Relaxed crystal structures

Cs2TeS3 (Pnma), relaxed in r2SCANh:
{"group": "Pnma", "cell": {"a": 9.409, "b": 7.752, "c": 14.246}, "sites": [["Cs", "4c", 0.6221, 0.25, 0.4344], ["Cs", "4c", 0.9858, 0.25, 0.7188], ["Te", "4c", 0.1902, 0.25, 0.424], ["S", "4c", 0.2892, 0.25, 0.5743], ["S", "8d", 0.2985, 0.0138, 0.3531]]}

Cs2SiS3 (C2/m), relaxed in r2SCANh:
{"group": "C2/m", "cell": {"a": 13.79, "b": 7.204, "c": 10.003, "beta": 125.56}, "sites": [["Cs", "4i", 0.2996, 0.5, 0.1863], ["Cs", "4i", 0.0786, 0.5, 0.3578], ["Si", "4i", 0.1117, 0, 0.173], ["S", "4i", 0.2793, 0, 0.2195], ["S", "4i", 0.1088, 0, 0.3776], ["S", "4g", 0, 0.2235, 0]]}

Cs2SnS3 (C2/m), relaxed in r2SCANh:
{"group": "C2/m", "cell": {"a": 14.45, "b": 7.344, "c": 10.306, "beta": 125.47}, "sites": [["Cs", "4i", 0.3105, 0.5, 0.1887], ["Cs", "4i", 0.0794, 0.5, 0.3604], ["Sn", "4i", 0.1215, 0, 0.1871], ["S", "4i", 0.2976, 0, 0.2254], ["S", "4i", 0.1163, 0, 0.4093], ["S", "4g", 0, 0.2456, 0]]}

Cs2TiS3 (Cmcm), relaxed in r2SCANh:
{"group": "Cmcm", "cell": {"a": 12.626, "b": 9.095, "c": 6.566}, "sites": [["Cs", "8g", 0.1559, 0.161, 0.25], ["Ti", "4c", 0, 0.5782, 0.25], ["S", "4c", 0, 0.8226, 0.25], ["S", "8e", 0.3733, 0, 0]]}

Cs2HfS3 (C2/m), relaxed in r2SCANh:
{"group": "C2/m", "cell": {"a": 14.584, "b": 7.374, "c": 10.305, "beta": 124.74}, "sites": [["Cs", "4i", 0.3181, 0.5, 0.196], ["Cs", "4i", 0.0775, 0.5, 0.3603], ["Hf", "4i", 0.1195, 0, 0.1808], ["S", "4i", 0.2955, 0, 0.2254], ["S", "4i", 0.1227, 0, 0.4092], ["S", "4g", 0, 0.243, 0]]}

Cs2HfS3 (Cmcm), relaxed in r2SCANh:
{"group": "Cmcm", "cell": {"a": 12.834, "b": 9.198, "c": 6.841}, "sites": [["Cs", "8g", 0.1561, 0.1586, 0.25], ["Hf", "4c", 0, 0.5802, 0.25], ["S", "4c", 0, 0.835, 0.25], ["S", "8e", 0.3686, 0, 0]]}

Fr2SiS3 (C2/m), relaxed in r2SCANh:
{"group": "C2/m", "cell": {"a": 14.009, "b": 7.336, "c": 10.165, "beta": 125.71}, "sites": [["Fr", "4i", 0.2992, 0.5, 0.1861], ["Fr", "4i", 0.0775, 0.5, 0.3566], ["Si", "4i", 0.1103, 0, 0.171], ["S", "4i", 0.2758, 0, 0.2178], ["S", "4i", 0.1083, 0, 0.3731], ["S", "4g", 0, 0.2192, 0]]}

Ba2ZnS3 (Pnma), relaxed in r2SCANh:
{"group": "Pnma", "cell": {"a": 12.095, "b": 4.216, "c": 12.666}, "sites": [["Ba", "4c", 0.1733, 0.25, 0.4817], ["Ba", "4c", 0.5108, 0.25, 0.6744], ["Zn", "4c", 0.2553, 0.25, 0.196], ["S", "4c", 0.1358, 0.25, 0.0535], ["S", "4c", 0.4392, 0.25, 0.1399], ["S", "4c", 0.2754, 0.25, 0.7907]]}

Ba2CdS3 (Pnma), relaxed in r2SCANh:
{"group": "Pnma", "cell": {"a": 8.976, "b": 4.362, "c": 17.366}, "sites": [["Ba", "4c", 0.4195, 0.25, 0.7152], ["Ba", "4c", 0.2653, 0.25, 0.4574], ["Cd", "4c", 0.3794, 0.25, 0.1308], ["S", "4c", 0.3183, 0.25, 0.2742], ["S", "4c", 0.1222, 0.25, 0.0722], ["S", "4c", -0.0155, 0.25, 0.5966]]}

Tl2SiS3 (C2/m), relaxed in r2SCANh:
{"group": "C2/m", "cell": {"a": 12.551, "b": 6.682, "c": 9.238, "beta": 122.56}, "sites": [["Tl", "4i", 0.3044, 0.5, 0.1772], ["Tl", "4i", 0.1077, 0.5, 0.3965], ["Si", "4i", 0.1107, 0, 0.1744], ["S", "4i", 0.2946, 0, 0.2261], ["S", "4i", 0.1007, 0, 0.3926], ["S", "4g", 0, 0.2412, 0]]}

Ra2MgS3 (Pnma), relaxed in r2SCANh:
{"group": "Pnma", "cell": {"a": 9.123, "b": 4.428, "c": 17.64}, "sites": [["Ra", "4c", 0.4182, 0.25, 0.7133], ["Ra", "4c", 0.2625, 0.25, 0.4548], ["Mg", "4c", 0.372, 0.25, 0.132], ["S", "4c", 0.3218, 0.25, 0.2689], ["S", "4c", 0.1311, 0.25, 0.0722], ["S", "4c", 0.0056, 0.25, 0.6008]]}

Fr2SiS3 (P42/m), relaxed in r2SCANh:
{"group": "P4_2/m", "cell": {"a": 11.076, "c": 7.312}, "sites": [["Fr", "4j", 0.4545, 0.272, 0], ["Fr", "4j", 0.1767, 0.8349, 0], ["Si", "4j", 0.1182, 0.4357, 0], ["S", "4j", 0.2797, 0.5308, 0], ["S", "4j", 0.1343, 0.2483, 0], ["S", "4i", 0, 0.5, 0.2205]]}

Fr2SiS3 (C2/m), relaxed in r2SCANh:
{"group": "C2/m", "cell": {"a": 12.729, "b": 7.405, "c": 10.213, "beta": 114.75}, "sites": [["Fr", "4i", 0.1722, 0.5, 0.095], ["Fr", "4i", 0.1727, 0.5, 0.5763], ["Si", "4i", 1.0035, 0, 0.1514], ["S", "8j", 1.0071, 0.2397, 0.2565], ["S", "4i", 0.1375, 0, 0.0673]]}
